Relaxed crystal structures

Ca3GeO (Pm-3m), relaxed in r2SCAN+rVV10:
{"group": "Pm-3m", "cell": {"a": 4.685}, "sites": [["Ca", "3c", 0, 0.5, 0.5], ["Ge", "1a", 0, 0, 0], ["O", "1b", 0.5, 0.5, 0.5]]}

Ba3PbO (P63/mmc), relaxed in r2SCAN:
{"group": "P6_3/mmc", "cell": {"a": 7.752, "c": 6.449}, "sites": [["Ba", "6h", 0.1628, 0.3256, 0.25], ["Pb", "2d", "1/3", "2/3", 0.75], ["O", "2a", 0, 0, 0]]}

Ra3PbO (P63/mmc), relaxed in r2SCAN+rVV10:
{"group": "P6_3/mmc", "cell": {"a": 7.942, "c": 6.609}, "sites": [["Ra", "6h", 0.1639, 0.3278, 0.25], ["Pb", "2d", "1/3", "2/3", 0.75], ["O", "2a", 0, 0, 0]]}

Ra3GeO (P63/mmc), relaxed in r2SCAN+rVV10:
{"group": "P6_3/mmc", "cell": {"a": 7.714, "c": 6.432}, "sites": [["Ra", "6h", 0.1681, 0.3362, 0.25], ["Ge", "2d", "1/3", "2/3", 0.75], ["O", "2a", 0, 0, 0]]}

Ba3SiO (I4/mcm), relaxed in r2SCAN:
{"group": "I4/mcm", "cell": {"a": 7.562, "c": 10.79}, "sites": [["Ba", "4a", 0, 0, 0.25], ["Ba", "8h", 0.1964, 0.6964, 0], ["Si", "4b", 0, 0.5, 0.25], ["O", "4c", 0, 0, 0]]}

Ra3PbO (R-3), relaxed in r2SCAN:
{"group": "R-3", "cell": {"a": 7.955, "c": 22.479}, "sites": [["Ra", "18f", 0.3189, 0.0655, 0.2404], ["Pb", "6c", 0, 0, 0.3718], ["O", "6c", 0, 0, 0.1667]]}
